Relaxed point defects in TeCdSe4Mg4 (Imm2)

Each is one defect in a periodic cell, named by the atoms that it adds and removes. Nearby atoms may have rearranged, and its site needn't be the most stable one. Unless it was free, the lattice is the bulk crystal's, which may come from another functional.

Se in place of one Mg atom (Cd5Mg19Se21Te5, charge -2), loosely relaxed in r2SCAN+rVV10:
50
Lattice="-8.5768 0 6.0109 2.1442 10.7499 3.0055 -4.2884 0 -12.0219" pbc="T T T"
Cd -6.556 0.125 -10.139
Se -6.494 2.337 -8.834
Se -2.8 2.988 -8.081
Mg -4.238 6.384 -7.566
Mg -8.619 2.351 -7.495
Te -4.397 0.181 -6.206
Se -8.635 4.444 -5.962
Se -4.283 8.448 -6.021
Se -4.306 4.463 -5.932
Mg -6.427 8.297 -4.654
Mg -6.44 4.259 -4.577
Mg -2.181 4.341 -4.588
Cd -6.424 0.026 -4.365
Cd -2.351 0.015 -4.424
Mg -2.242 8.495 -4.423
Mg -10.793 4.276 -4.341
Se -10.052 1.825 -3.798
Te -6.428 10.601 -3.208
Se -2.161 2.305 -2.986
Se -6.461 6.347 -2.983
Se -2.162 6.377 -2.951
Se -10.687 6.533 -3.037
Se -6.466 2.291 -2.908
Mg -8.808 2.392 -1.593
Mg -4.305 2.359 -1.569
Cd -8.71 10.231 -1.607
Mg -8.604 6.344 -1.529
Mg -4.318 6.416 -1.532
Mg -0.031 6.392 -1.508
Te -8.672 0.032 -0.09
Te -4.318 0.009 -0.077
Se -4.279 4.367 0.044
Se -4.346 8.458 0.038
Se -0.078 8.47 -0.016
Se -8.52 4.348 0.083
Se -0.019 4.361 0.083
Se -8.656 8.295 0.126
Mg -6.403 4.324 1.507
Mg -6.473 8.433 1.473
Mg -2.191 8.414 1.452
Cd -6.501 0.069 1.639
Mg -2.162 4.242 1.563
Te 1.932 10.746 2.896
Se -2.136 6.399 3.019
Se -6.484 2.302 3.091
Se -6.445 6.396 3.054
Mg -8.625 2.361 4.495
Mg -4.274 6.433 4.469
Se -4.317 8.503 5.989
Mg -6.489 8.481 7.366

Se in place of one Mg atom (Cd5Mg19Se21Te5, charge +1, atomic moments summing to 0.6 μB), loosely relaxed in r2SCAN+rVV10:
50
Lattice="-8.5768 0 6.0109 2.1442 10.7499 3.0055 -4.2884 0 -12.0219" pbc="T T T"
Se -6.579 2.159 -9.144
Mg -4.257 6.418 -7.652
Mg -8.661 2.32 -7.568
Cd -4.254 10.562 -7.504
Se -4.756 2.301 -7.335
Se -8.553 4.355 -6.042
Se -4.305 8.394 -6.014
Se -4.248 4.482 -5.895
Mg -2.127 8.367 -4.702
Mg -10.699 4.306 -4.587
Mg -6.455 8.384 -4.592
Mg -6.47 4.326 -4.539
Mg -2.026 4.352 -4.535
Cd -10.678 0.017 -4.343
Cd -2.012 0.064 -4.27
Te -6.389 10.727 -3.128
Te -2.128 10.729 -3.072
Se -10.671 2.282 -3.024
Se -6.415 2.292 -2.99
Se -2.138 2.336 -2.969
Se -10.698 6.376 -3.047
Se -6.417 6.381 -3.008
Se -2.122 6.446 -3.021
Mg -8.57 2.35 -1.578
Mg -4.285 2.353 -1.562
Mg -8.567 6.431 -1.594
Mg -4.274 6.421 -1.58
Mg 0.026 6.449 -1.581
Cd -4.342 10.736 -1.258
Se -8.538 4.383 -0.026
Se -4.257 4.37 -0.003
Se 0.028 4.389 -0.02
Se -4.282 8.431 0.015
Se -8.55 8.458 -0.023
Se -0.02 8.487 -0.015
Mg -6.407 4.326 1.424
Mg -2.1 4.34 1.399
Mg -6.433 8.386 1.426
Mg -2.144 8.392 1.431
Te -6.436 10.741 2.876
Te -2.17 10.745 2.878
Se -6.458 2.291 2.988
Se -2.127 6.348 2.99
Se -6.419 6.37 2.991
Mg -8.565 2.358 4.445
Mg -4.28 6.416 4.423
Cd -4.301 10.737 4.679
Se -4.285 8.437 5.995
Mg -6.429 8.395 7.398
Te -6.365 10.736 8.866

Se in place of one Mg atom (Cd5Mg19Se21Te5, charge -1, atomic moments summing to 0.6 μB), loosely relaxed in r2SCAN+rVV10:
50
Lattice="-8.5768 0 6.0109 2.1442 10.7499 3.0055 -4.2884 0 -12.0219" pbc="T T T"
Cd -6.524 0.111 -10.221
Se -6.438 2.324 -8.916
Mg -8.583 2.347 -7.637
Se -3.093 2.789 -7.51
Mg -4.31 6.369 -7.548
Te -4.356 0.205 -6.214
Se -8.604 4.383 -6.048
Se -4.288 8.46 -6.035
Se -4.366 4.541 -5.772
Mg -10.754 4.288 -4.627
Mg -2.153 4.337 -4.566
Mg -6.414 8.352 -4.623
Mg -6.541 4.27 -4.492
Mg -2.195 8.507 -4.535
Cd -6.441 0.093 -4.343
Se -10.277 2.057 -3.463
Te -6.397 10.702 -3.193
Se -2.176 2.283 -3.007
Se -10.743 6.315 -3.015
Se -6.478 6.386 -2.98
Se -2.14 6.437 -3.002
Se -6.491 2.292 -2.866
Mg -4.3 2.351 -1.561
Mg -4.296 6.438 -1.583
Mg -0.016 6.409 -1.566
Cd -8.627 10.441 -1.583
Mg -8.611 6.386 -1.544
Mg -8.741 2.345 -1.449
Cd -0.153 10.721 -1.382
Se -0.046 4.34 -0.012
Se -4.276 4.391 -0.005
Se -8.617 8.393 0.046
Se -0.049 8.432 0
Se -4.306 8.49 -0.024
Se -8.534 4.396 0.068
Mg -6.437 8.415 1.416
Mg -2.182 8.404 1.432
Mg -2.169 4.248 1.504
Mg -6.389 4.326 1.466
Te -6.496 10.709 2.947
Te -2.173 10.743 2.912
Te 1.997 10.696 2.878
Se -6.483 2.287 3.029
Se -6.427 6.395 3.011
Se -2.147 6.381 2.994
Mg -8.625 2.307 4.435
Mg -4.275 6.439 4.443
Cd -4.319 10.746 4.677
Se -4.315 8.448 6.041
Mg -6.486 8.359 7.43

Se in place of one Cd atom (Cd4Mg20Se21Te5, charge +2), relaxed in r2SCAN+rVV10:
50
Lattice="-8.5768 0 6.0109 2.1442 10.7499 3.0055 -4.2884 0 -12.0219" pbc="T T T"
Te -4.314 -0.001 -11.981
Se -6.419 0.002 -10.354
Se -6.443 2.394 -9.092
Mg -4.287 6.282 -7.674
Mg -4.261 2.33 -7.604
Mg -8.6 2.354 -7.576
Se -4.302 8.349 -6.109
Se -4.296 4.332 -6.022
Se -8.531 4.361 -6.02
Mg -10.687 4.31 -4.614
Mg -2.145 4.313 -4.585
Mg -6.453 8.376 -4.579
Mg -2.125 8.367 -4.608
Cd -2.117 0.005 -4.462
Mg -6.411 4.296 -4.549
Te -2.175 10.724 -3.181
Te -6.516 10.738 -3.143
Se -6.403 2.245 -2.981
Se -2.151 2.248 -3.019
Se -10.693 2.318 -2.984
Se -10.697 6.338 -3.017
Se -6.4 6.372 -3.02
Se -2.165 6.368 -3.024
Mg -8.543 2.372 -1.563
Mg -4.26 2.428 -1.613
Mg -8.543 6.408 -1.585
Mg -4.283 6.465 -1.558
Mg -0.013 6.464 -1.598
Cd -4.316 10.749 -1.388
Cd -8.476 10.738 -1.149
Se -8.579 4.376 0.002
Se -4.33 4.388 -0.011
Se 0.002 4.419 -0.002
Se -8.544 8.412 0.029
Se -4.25 8.5 0.028
Se -0.005 8.51 -0.013
Te -4.243 0.017 0.079
Mg -2.173 4.444 1.345
Mg -6.392 8.372 1.442
Mg -2.107 8.371 1.404
Mg -6.463 4.328 1.451
Cd -6.527 0 1.859
Te -6.312 10.746 2.876
Se -6.433 6.371 3.016
Se -2.175 6.398 3.004
Se -6.48 2.308 3.084
Mg -8.649 2.44 4.436
Mg -4.315 6.423 4.458
Se -4.334 8.439 6.084
Mg -6.501 8.317 7.438

Se in place of one Cd atom (Cd4Mg20Se21Te5, charge +1, atomic moments summing to 0.6 μB), loosely relaxed in r2SCAN+rVV10:
50
Lattice="-8.5768 0 6.0109 2.1442 10.7499 3.0055 -4.2884 0 -12.0219" pbc="T T T"
Se -6.45 2.382 -8.946
Mg -4.313 2.329 -7.556
Mg -8.568 2.38 -7.536
Mg -4.302 6.382 -7.532
Te -8.691 0 -6.107
Se -4.293 4.333 -5.979
Se -8.587 4.402 -5.978
Se -4.301 8.37 -5.955
Mg -6.437 4.329 -4.556
Mg -2.142 4.322 -4.576
Mg -2.171 8.366 -4.554
Mg -10.724 4.307 -4.547
Mg -6.414 8.375 -4.538
Cd -6.474 0.004 -4.398
Cd -2.094 0 -4.415
Te -2.143 10.722 -3.106
Se -10.736 2.29 -2.953
Se -6.441 2.273 -3.002
Se -2.131 2.268 -3.016
Se -2.14 6.346 -2.983
Se -10.734 6.352 -2.971
Se -6.435 6.363 -2.968
Mg -4.279 2.467 -1.659
Mg -8.568 2.349 -1.565
Mg -8.579 6.414 -1.55
Mg -4.284 6.437 -1.556
Mg 0.007 6.423 -1.572
Cd -8.569 10.731 -1.184
Te -4.315 0.018 -0.181
Se -8.575 4.358 0.007
Se -4.275 4.379 0.009
Se -0.005 4.389 0.029
Se -4.293 8.481 0.002
Se 0.016 8.472 -0.017
Se -8.59 8.425 0.054
Se -2.126 0.026 1.177
Mg -2.131 8.323 1.347
Mg -6.428 4.334 1.424
Mg -6.421 8.39 1.44
Mg -2.149 4.356 1.481
Cd -6.423 0.004 1.818
Te -6.305 10.742 2.905
Se -6.417 2.322 3.045
Se -6.427 6.37 3.006
Se -2.142 6.422 3.021
Mg -8.591 2.47 4.387
Mg -4.288 6.426 4.441
Se -4.276 8.439 6.057
Mg -6.45 8.269 7.397
Te -6.375 10.744 8.813

Te in place of one Mg atom (Cd5Mg19Se20Te6, charge +2), loosely relaxed in r2SCAN+rVV10:
50
Lattice="-8.5768 0 6.0109 2.1442 10.7499 3.0055 -4.2884 0 -12.0219" pbc="T T T"
Se -6.6 2.205 -9.13
Te -4.291 2.362 -7.628
Mg -4.289 6.48 -7.639
Mg -8.703 2.353 -7.549
Cd -4.31 10.575 -7.468
Se -8.574 4.379 -6.03
Se -4.305 8.412 -5.976
Se -4.285 4.483 -5.87
Mg -2.124 8.365 -4.681
Mg -10.72 4.383 -4.625
Mg -6.472 8.388 -4.59
Mg -6.54 4.339 -4.493
Mg -2.03 4.37 -4.478
Cd -6.554 0.021 -4.209
Cd -1.994 0.046 -4.207
Te -6.358 10.745 -3.152
Se -10.533 2.207 -3.134
Se -6.414 2.313 -2.961
Se -2.149 2.338 -2.954
Se -10.721 6.367 -3.01
Se -6.43 6.397 -3
Se -2.135 6.461 -2.995
Te -2.132 10.748 -3.035
Mg -8.574 6.423 -1.58
Mg -4.29 6.44 -1.572
Mg 0.023 6.455 -1.57
Mg -8.493 2.334 -1.479
Mg -4.276 2.362 -1.532
Cd -8.536 10.588 -1.469
Te -4.339 0.005 -0.113
Se -8.574 4.388 -0.002
Se -4.296 4.395 -0.005
Se -0.001 4.391 -0.001
Se -8.543 8.431 0.011
Se -4.27 8.457 0.01
Se -0.027 8.472 0.013
Mg -6.427 4.338 1.44
Mg -2.152 4.382 1.383
Mg -6.407 8.381 1.44
Mg -2.149 8.405 1.453
Te -6.451 10.723 2.902
Se -6.471 2.297 2.992
Se -6.427 6.373 3.004
Se -2.144 6.358 3.007
Mg -8.57 2.372 4.449
Mg -4.295 6.448 4.432
Cd -4.311 10.737 4.698
Te -8.571 0 5.874
Se -4.306 8.448 6.023
Mg -6.444 8.395 7.424

Te in place of one Mg atom (Cd5Mg19Se20Te6, charge +1, atomic moments summing to 0.6 μB), relaxed in r2SCAN+rVV10:
50
Lattice="-8.5768 0 6.0109 2.1442 10.7499 3.0055 -4.2884 0 -12.0219" pbc="T T T"
Se -6.678 2.233 -9.153
Te -4.28 2.842 -7.947
Mg -4.285 6.486 -7.602
Mg -8.703 2.329 -7.518
Cd -4.313 10.606 -7.414
Te -4.275 0.067 -6.139
Se -8.561 4.385 -6.034
Se -4.288 8.433 -5.956
Se -4.284 4.551 -5.823
Mg -10.704 4.361 -4.615
Mg -6.454 8.388 -4.582
Mg -2.131 8.425 -4.574
Mg -6.529 4.307 -4.482
Mg -2.041 4.327 -4.473
Se -10.464 2.212 -3.158
Te -6.389 10.724 -3.115
Se -6.407 2.267 -2.972
Se -2.143 2.283 -2.964
Se -10.719 6.363 -3.003
Se -6.442 6.384 -2.993
Se -2.131 6.417 -2.984
Mg -4.274 2.351 -1.551
Mg -8.58 6.4 -1.559
Mg -4.291 6.438 -1.574
Mg -8.475 2.285 -1.478
Mg 0.013 6.433 -1.548
Cd -8.543 10.564 -1.396
Cd -4.263 10.743 -1.323
Cd 0 10.748 -1.309
Se -8.573 4.348 0.002
Se -4.315 4.39 -0.019
Se -0.004 4.36 0.012
Se -8.562 8.388 0.049
Se -4.276 8.455 0.004
Se -0.016 8.455 0.025
Mg -2.178 4.371 1.391
Mg -6.403 8.384 1.439
Mg -2.154 8.4 1.439
Mg -6.429 4.325 1.45
Te -6.438 10.696 2.938
Te -2.184 10.745 2.895
Se -6.476 2.29 3.015
Se -6.43 6.367 3.012
Se -2.139 6.368 3.011
Mg -4.289 6.447 4.432
Mg -8.587 2.336 4.459
Cd -4.295 10.733 4.711
Se -4.299 8.44 6.037
Mg -6.443 8.399 7.441
Te -6.423 10.735 8.926

Te in place of one Cd atom (Cd4Mg20Se20Te6, charge +2), loosely relaxed in r2SCAN+rVV10:
50
Lattice="-8.5768 0 6.0109 2.1442 10.7499 3.0055 -4.2884 0 -12.0219" pbc="T T T"
Te -6.381 0.005 -10.216
Se -6.442 2.548 -9.038
Mg -4.302 6.221 -7.678
Mg -4.249 2.337 -7.601
Mg -8.606 2.403 -7.561
Se -4.287 4.299 -5.997
Se -8.54 4.396 -6.001
Se -4.308 8.206 -6.049
Mg -10.694 4.309 -4.605
Mg -2.139 4.291 -4.57
Mg -6.467 8.338 -4.561
Mg -2.113 8.306 -4.604
Cd -2.133 0.001 -4.489
Mg -6.413 4.29 -4.546
Cd -6.437 0.001 -4.419
Te -6.47 10.745 -3.19
Te -2.179 10.701 -3.234
Se -6.407 2.236 -2.99
Se -2.158 2.225 -3.016
Se -10.693 2.299 -3.003
Se -10.712 6.333 -3.012
Se -6.417 6.349 -2.996
Se -2.148 6.336 -2.999
Te -10.695 10.747 -3.021
Mg -8.548 2.363 -1.573
Mg -4.268 2.436 -1.617
Mg -8.561 6.393 -1.575
Mg -4.285 6.469 -1.563
Mg 0.004 6.464 -1.589
Cd -8.435 10.728 -1.199
Se -8.585 4.36 0.004
Se -4.334 4.397 -0.018
Se 0.004 4.42 -0.001
Se -8.545 8.414 0.011
Se -4.252 8.509 0.009
Se -0.011 8.518 -0.02
Te -4.288 0.043 0.076
Mg -2.178 4.516 1.329
Mg -6.463 4.333 1.445
Mg -6.392 8.376 1.427
Mg -2.115 8.42 1.398
Cd -6.562 0.009 1.868
Te -6.325 10.742 2.872
Se -6.429 6.378 3.006
Se -2.177 6.455 2.998
Se -6.476 2.323 3.082
Mg -8.649 2.447 4.427
Mg -4.312 6.439 4.451
Se -4.337 8.444 6.084
Mg -6.506 8.306 7.431

Te in place of one Cd atom (Cd4Mg20Se20Te6, charge +1, atomic moments summing to 0.6 μB), loosely relaxed in r2SCAN+rVV10:
50
Lattice="-8.5768 0 6.0109 2.1442 10.7499 3.0055 -4.2884 0 -12.0219" pbc="T T T"
Te -6.073 0.005 -9.865
Se -6.421 2.606 -8.971
Mg -4.328 6.254 -7.679
Mg -4.242 2.332 -7.583
Mg -8.627 2.417 -7.596
Te -8.542 0.005 -6.23
Se -4.28 4.316 -5.999
Se -8.573 4.41 -6.016
Se -4.277 8.163 -5.968
Mg -10.713 4.306 -4.597
Mg -6.429 4.296 -4.576
Mg -2.141 4.297 -4.57
Mg -6.487 8.349 -4.592
Mg -2.093 8.314 -4.571
Te -2.138 10.703 -3.173
Se -10.708 2.27 -3.031
Se -6.433 2.259 -3.011
Se -2.187 2.252 -3.012
Se -10.73 6.339 -3.018
Se -2.132 6.327 -2.985
Se -6.447 6.354 -3.017
Mg -8.57 2.336 -1.593
Mg -4.308 2.341 -1.574
Mg -8.579 6.39 -1.575
Mg -4.302 6.444 -1.589
Mg 0.013 6.444 -1.578
Cd -4.277 10.747 -1.385
Cd 0.028 10.745 -1.405
Cd -8.45 10.726 -1.334
Te -4.201 0.04 0.004
Se -8.592 4.345 -0.01
Se -4.352 4.383 -0.038
Se -0.008 4.398 -0.002
Se -8.562 8.435 -0.022
Se -4.279 8.478 -0.014
Se -0.038 8.48 -0.012
Mg -2.202 4.506 1.328
Mg -6.466 4.316 1.446
Mg -6.416 8.396 1.404
Mg -2.157 8.496 1.43
Cd -6.412 0.017 1.696
Te -6.371 10.741 2.88
Se -6.438 6.384 2.986
Se -2.2 6.467 2.983
Te 2.124 10.743 2.977
Se -6.504 2.295 3.062
Mg -8.672 2.414 4.429
Mg -4.325 6.472 4.452
Se -4.363 8.489 6.066
Mg -6.526 8.332 7.433

Mg in place of one Se atom (Cd5Mg21Se19Te5, charge +2), loosely relaxed in r2SCAN+rVV10:
50
Lattice="-8.5768 0 6.0109 2.1442 10.7499 3.0055 -4.2884 0 -12.0219" pbc="T T T"
Se -6.398 2.257 -9.047
Mg -8.54 2.328 -7.628
Mg -4.266 2.276 -7.579
Mg -4.285 6.358 -7.629
Cd -4.359 10.715 -7.312
Se -8.529 4.368 -6.1
Se -4.262 8.401 -6.09
Se -4.3 4.322 -6.038
Mg -10.626 4.291 -4.63
Mg -6.443 4.271 -4.592
Mg -2.177 4.267 -4.593
Mg -6.333 8.362 -4.603
Mg -2.162 8.388 -4.637
Cd -6.476 0.022 -4.42
Mg -10.176 8.362 -4.34
Te -6.485 10.726 -3.181
Se -6.441 6.337 -3.053
Te -2.144 10.672 -3.107
Se -2.173 2.225 -2.954
Se -10.729 2.283 -3.023
Se -6.527 2.254 -2.99
Se -10.679 6.317 -3.023
Se -2.161 6.361 -3.036
Mg 0.004 6.251 -1.731
Mg -4.391 2.441 -1.615
Mg -4.323 6.407 -1.605
Mg -8.641 2.255 -1.514
Mg -8.533 6.326 -1.55
Cd -0.22 9.63 -1.317
Cd -8.405 10.715 -1.201
Se -4.351 8.464 -0.085
Se -8.598 4.301 0.026
Se -4.298 4.39 -0.001
Se 0.042 4.429 0.011
Se -8.576 8.392 -0.017
Mg -0.006 10.72 1.22
Mg -2.228 8.39 1.25
Mg -6.439 4.341 1.409
Mg -2.145 4.289 1.402
Mg -6.425 8.427 1.412
Cd -6.636 0.024 1.722
Te -2.243 10.727 2.847
Se -2.076 6.414 2.86
Se -6.398 2.312 2.979
Se -6.41 6.402 2.988
Te -6.634 10.658 3.029
Mg -4.212 6.398 4.343
Mg -8.53 2.485 4.369
Te -8.531 0.037 5.884
Se -4.147 8.438 5.911

Mg in place of one Se atom (Cd5Mg21Se19Te5, charge +4), loosely relaxed in r2SCAN+rVV10:
50
Lattice="-8.5768 0 6.0109 2.1442 10.7499 3.0055 -4.2884 0 -12.0219" pbc="T T T"
Se -6.574 2.22 -9.093
Mg -4.283 6.383 -7.668
Mg -8.669 2.176 -7.61
Mg -4.477 2.352 -7.603
Cd -4.339 10.719 -7.375
Se -8.722 4.204 -6.067
Se -4.181 8.435 -6.149
Se -4.429 4.37 -6.027
Mg -6.223 8.334 -4.765
Cd -2.317 0.753 -4.693
Mg -6.604 4.292 -4.627
Mg -2.344 4.429 -4.552
Mg -2.123 8.427 -4.646
Mg -10.718 4.339 -4.495
Cd -6.549 0.015 -4.284
Cd -10.723 0.145 -4.31
Mg -9.001 8.363 -3.39
Se -6.719 6.426 -3.094
Te -6.513 10.57 -3.144
Te -2.294 10.739 -3.113
Se -6.589 2.29 -2.979
Se -10.683 6.428 -3.036
Se -2.345 6.483 -3.001
Se -10.819 2.29 -2.893
Se -2.11 2.494 -2.834
Mg -0.174 5.978 -1.857
Mg -4.42 2.414 -1.66
Mg -4.548 6.427 -1.607
Mg -8.661 2.181 -1.485
Mg -8.733 6.067 -1.415
Se -8.679 8.41 -0.197
Se -4.447 4.366 -0.044
Se -4.547 8.438 -0.02
Se -0.074 4.466 0.141
Se -8.717 4.134 0.157
Mg -6.511 4.174 1.45
Mg -2.334 4.291 1.416
Mg -6.673 8.264 1.381
Mg -2.77 8.226 1.687
Te -1.818 10.639 2.437
Se -6.55 2.009 2.954
Se -6.545 6.266 2.989
Se -2.274 6.26 3.09
Te -6.418 10.51 3.155
Cd -3.728 10.7 4.285
Mg -4.445 6.295 4.52
Mg -8.536 2.438 4.669
Se -4.229 8.509 5.962
Mg -5.965 10.459 6.069
Te -6.456 10.63 8.799

Mg in place of one Se atom (Cd5Mg21Se19Te5, charge -2), relaxed in r2SCAN+rVV10:
50
Lattice="-8.5768 0 6.0109 2.1442 10.7499 3.0055 -4.2884 0 -12.0219" pbc="T T T"
Se -6.447 2.191 -9.081
Mg -4.315 2.313 -7.611
Mg -8.581 2.358 -7.647
Cd -4.284 10.677 -7.531
Mg -4.269 6.314 -7.315
Te -8.595 0.071 -6.115
Te -4.18 0.076 -6.077
Se -8.558 4.38 -6.046
Se -4.253 8.479 -5.975
Se -4.255 4.247 -5.878
Mg -10.664 4.245 -4.566
Mg -6.449 4.326 -4.544
Mg -6.37 8.465 -4.541
Mg -2.162 8.499 -4.503
Cd -6.382 0.082 -4.425
Mg -2.07 4.354 -4.446
Se -10.712 2.254 -2.988
Se -6.431 2.326 -2.959
Se -2.112 2.293 -2.988
Se -6.447 6.4 -3.009
Se -10.796 6.259 -2.908
Se -2.07 6.47 -2.946
Mg -4.228 2.331 -1.583
Mg -4.249 6.471 -1.555
Mg -8.569 2.332 -1.54
Mg -8.599 6.438 -1.544
Cd -8.637 10.725 -1.364
Mg -0.028 7.117 -1.222
Cd -0.003 10.186 -0.811
Se -4.536 8.538 -0.084
Te -8.706 0.085 -0.034
Se -8.564 4.394 0.013
Se -4.337 4.388 0.003
Se -8.637 8.458 0.022
Se 0.012 4.338 0.054
Mg -2.032 8.558 0.588
Mg -2.196 4.255 1.426
Cd -6.387 0.058 1.463
Mg -6.465 4.434 1.506
Mg -0.011 6.647 1.486
Mg -6.517 8.528 1.499
Te -2.119 10.61 2.69
Se -6.43 2.326 2.978
Se -2.041 6.222 3.13
Se -6.51 6.495 3.076
Mg -8.584 2.293 4.446
Mg -4.304 6.494 4.442
Se -4.07 8.548 5.923
Mg -6.564 8.573 6.66
Te -6.39 10.593 8.772

Mg in place of one Se atom (Cd5Mg21Se19Te5, charge -4), relaxed in r2SCAN+rVV10:
50
Lattice="-8.5768 0 6.0109 2.1442 10.7499 3.0055 -4.2884 0 -12.0219" pbc="T T T"
Cd -6.417 0.034 -10.45
Se -6.529 2.371 -9.133
Mg -4.367 2.331 -7.762
Mg -4.324 6.405 -7.65
Mg -8.568 2.289 -7.573
Te -4.192 0.033 -6.483
Se -4.37 4.336 -6.099
Se -8.592 4.429 -6.122
Se -4.145 8.431 -6.117
Te -8.274 0.121 -5.884
Mg -2.041 8.412 -4.673
Mg -10.677 4.301 -4.614
Mg -2.276 4.387 -4.555
Mg -6.497 4.5 -4.621
Mg -6.089 8.612 -4.477
Cd -6.057 0.211 -3.867
Se -2.204 6.422 -3.067
Te -10.618 10.538 -3.146
Se -10.708 2.309 -3.027
Se -6.339 6.516 -3.04
Se -2.231 2.465 -2.938
Se -10.631 6.248 -2.934
Se -6.754 2.785 -2.817
Mg -4.498 2.216 -1.691
Mg -8.437 6.277 -1.56
Mg -4.247 6.367 -1.487
Mg -8.749 2.305 -1.384
Cd -8.491 10.721 -1.353
Mg -0.358 6.332 -1.072
Cd -1.233 10.718 -0.547
Se -8.484 8.348 -0.067
Se 0.03 4.023 0.047
Se -4.389 4.255 0.01
Se -4.443 8.305 0.087
Se -8.632 4.359 0.155
Mg -1.904 8.196 0.77
Mg -2.176 4.464 1.333
Mg -6.473 8.364 1.527
Mg -6.455 4.374 1.571
Te -2.112 10.605 2.813
Se -2.157 6.464 2.945
Se -6.431 2.228 3.025
Te -6.592 10.672 3.079
Se -6.598 6.404 3.196
Mg -8.641 2.116 4.357
Mg -4.299 6.568 4.428
Cd -4.238 10.667 4.587
Mg -7.782 9.032 5.282
Se -3.885 8.477 6.11
Mg -6.168 8.132 7.318

Mg in place of one Se atom (Cd5Mg21Se19Te5, charge +1, atomic moments summing to 0.3 μB), loosely relaxed in r2SCAN+rVV10:
50
Lattice="-8.5768 0 6.0109 2.1442 10.7499 3.0055 -4.2884 0 -12.0219" pbc="T T T"
Se -6.368 2.229 -9.026
Mg -8.53 2.322 -7.629
Mg -4.279 6.39 -7.598
Mg -4.253 2.186 -7.511
Cd -4.301 10.712 -7.375
Se -4.341 4.304 -6.062
Se -8.556 4.355 -6.078
Se -4.283 8.443 -6.037
Mg -2.195 4.294 -4.653
Mg -10.66 4.322 -4.58
Mg -6.465 4.273 -4.573
Mg -6.424 8.367 -4.607
Mg -2.165 8.472 -4.549
Te -6.412 10.723 -3.16
Se -2.232 6.343 -3.114
Se -10.741 6.433 -3.087
Se -10.738 2.267 -3.006
Se -6.529 2.252 -2.965
Se -6.457 6.348 -3.04
Se -2.127 2.422 -2.881
Te -1.945 10.655 -2.862
Mg -2.125 0.107 -1.946
Mg -0.038 6.321 -1.773
Mg -4.377 2.491 -1.613
Mg -8.597 6.424 -1.603
Mg -4.317 6.416 -1.605
Mg -8.655 2.214 -1.487
Cd -4.26 10.746 -1.386
Cd -8.427 10.714 -1.264
Cd 0.005 9.139 -1.156
Se -8.62 4.339 -0.05
Se -4.281 4.406 0.023
Se 0.054 4.465 0.01
Se -8.585 8.429 0.016
Se -4.299 8.447 -0.035
Mg -2.119 8.376 1.255
Mg -6.46 4.303 1.361
Mg -2.107 4.282 1.423
Mg -6.413 8.409 1.447
Te -2.195 10.749 2.807
Se -6.396 6.317 2.932
Se -2.075 6.413 2.894
Se -6.378 2.286 2.959
Te -6.625 10.624 3.102
Mg -4.244 6.386 4.339
Mg -8.47 2.507 4.416
Cd -4.411 10.732 4.693
Te -8.507 0.019 5.837
Se -4.261 8.407 5.94
Mg -6.409 8.397 7.305

Mg in place of one Se atom (Cd5Mg21Se19Te5, charge +3, atomic moments summing to 0.4 μB), loosely relaxed in r2SCAN+rVV10:
50
Lattice="-8.5768 0 6.0109 2.1442 10.7499 3.0055 -4.2884 0 -12.0219" pbc="T T T"
Se -6.544 2.238 -9.032
Mg -4.282 6.421 -7.677
Mg -8.71 2.177 -7.637
Mg -4.425 2.339 -7.542
Cd -4.321 10.744 -7.347
Se -8.717 4.222 -6.091
Se -4.435 4.412 -6.05
Se -4.187 8.45 -6.123
Mg -6.25 8.358 -4.764
Mg -6.597 4.302 -4.641
Mg -2.329 4.366 -4.601
Mg -2.129 8.465 -4.603
Mg -10.732 4.368 -4.538
Cd -6.494 0.016 -4.343
Cd -10.698 0.167 -4.255
Cd -2.262 0.117 -4.19
Mg -9.054 8.417 -3.396
Se -6.701 6.431 -3.101
Te -6.511 10.586 -3.136
Se -6.571 2.299 -3.015
Se -10.676 6.443 -3.04
Se -2.332 6.446 -3.046
Te -2.15 10.747 -3.036
Se -10.815 2.357 -2.908
Se -2.159 2.468 -2.907
Mg -0.164 6.042 -1.856
Mg -4.4 2.423 -1.678
Mg -4.51 6.396 -1.628
Mg -8.655 2.227 -1.519
Mg -8.709 6.111 -1.42
Se -8.677 8.422 -0.179
Se -4.488 8.426 -0.075
Se -4.434 4.359 -0.025
Se -8.679 4.173 0.132
Se -0.077 4.466 0.099
Mg -6.613 8.298 1.345
Mg -2.307 4.286 1.428
Mg -6.504 4.165 1.473
Mg -2.7 8.284 1.636
Te -1.849 10.684 2.533
Se -6.593 2.006 2.955
Se -6.535 6.296 2.972
Te -6.446 10.583 2.958
Se -2.26 6.303 3.058
Cd -3.94 10.722 4.229
Mg -4.435 6.318 4.496
Mg -8.623 2.444 4.571
Se -4.267 8.503 5.971
Mg -6.234 10.219 6.094
Te -6.419 10.713 8.881
